Relaxed point defects in FeCo5 (P-3m1)

Each is one defect in a periodic cell, named by the atoms that it adds and removes. Nearby atoms may have rearranged, and its site needn't be the most stable one. Unless it was free, the lattice is the bulk crystal's, which may come from another functional.

One Co vacancy (Co59Fe12, net moment 146.2 μB), relaxed in r2SCAN:
71
Lattice="7.943 0 -4.8781 -3.9715 6.8789 -4.8781 3.9715 6.8789 4.8781" pbc="T T T"
Co 3.976 6.882 -7.315
Co 3.971 9.171 -6.623
Co 2 5.726 -6.537
Co 5.959 5.734 -6.539
Co 4.005 4.56 -5.681
Co 1.998 8.029 -5.712
Co 5.948 8.033 -5.712
Fe 0.007 6.881 -4.888
Fe 3.975 6.871 -4.889
Fe 5.962 10.324 -4.889
Fe 7.946 0.111 -4.849
Fe 6.053 3.38 -4.849
Co 3.991 2.286 -4.08
Co 1.988 5.731 -4.079
Co 5.963 5.713 -4.081
Co -1.99 5.752 -4.08
Co -0.019 9.176 -4.081
Co 3.971 9.171 -4.116
Co 7.943 9.174 -4.079
Co 5.971 12.625 -4.081
Co 5.991 1.16 -3.26
Co 7.939 4.549 -3.26
Co -2.015 8.047 -3.26
Co -0.005 4.589 -3.241
Co 3.973 4.578 -3.233
Co 1.983 8.034 -3.242
Co 5.95 8.018 -3.242
Co 3.981 11.461 -3.242
Co 7.949 11.469 -3.233
Co -0.013 6.897 -2.456
Co 7.933 6.857 -2.456
Co -1.981 3.433 -2.434
Co 1.978 3.437 -2.434
Co 5.958 3.433 -2.437
Co 9.924 3.441 -2.437
Co 3.965 6.876 -2.449
Co 1.987 10.324 -2.449
Co 5.962 10.313 -2.449
Co 3.973 2.29 -1.661
Co 1.978 5.734 -1.66
Co 5.945 5.722 -1.659
Co 9.926 5.732 -1.661
Co -0.003 9.187 -1.659
Co 3.971 9.171 -1.67
Co 7.945 9.163 -1.66
Co 1.992 12.616 -1.66
Co 0 2.292 -1.646
Co 1.994 1.145 -0.828
Co -0.003 4.593 -0.828
Co 3.933 4.569 -0.802
Co 7.94 4.573 -0.833
Co 1.982 8.029 -0.821
Co 5.955 8.019 -0.821
Co 9.923 8.018 -0.828
Co 0.005 11.506 -0.802
Co 3.977 11.465 -0.821
Fe 1.887 3.385 0.029
Fe 5.95 3.439 -0.01
Fe -0.006 6.883 -0.01
Fe 3.965 6.874 -0.004
Fe 7.942 6.871 -0.01
Fe 1.986 10.326 -0.004
Fe 5.964 10.314 -0.004
Co 1.971 5.718 0.799
Co 5.955 5.73 0.799
Co 3.971 9.171 0.801
Co 3.964 4.588 1.645
Co 1.985 8.019 1.637
Co 5.963 8.027 1.637
Co 3.974 6.885 2.444
Co 7.966 6.88 2.422
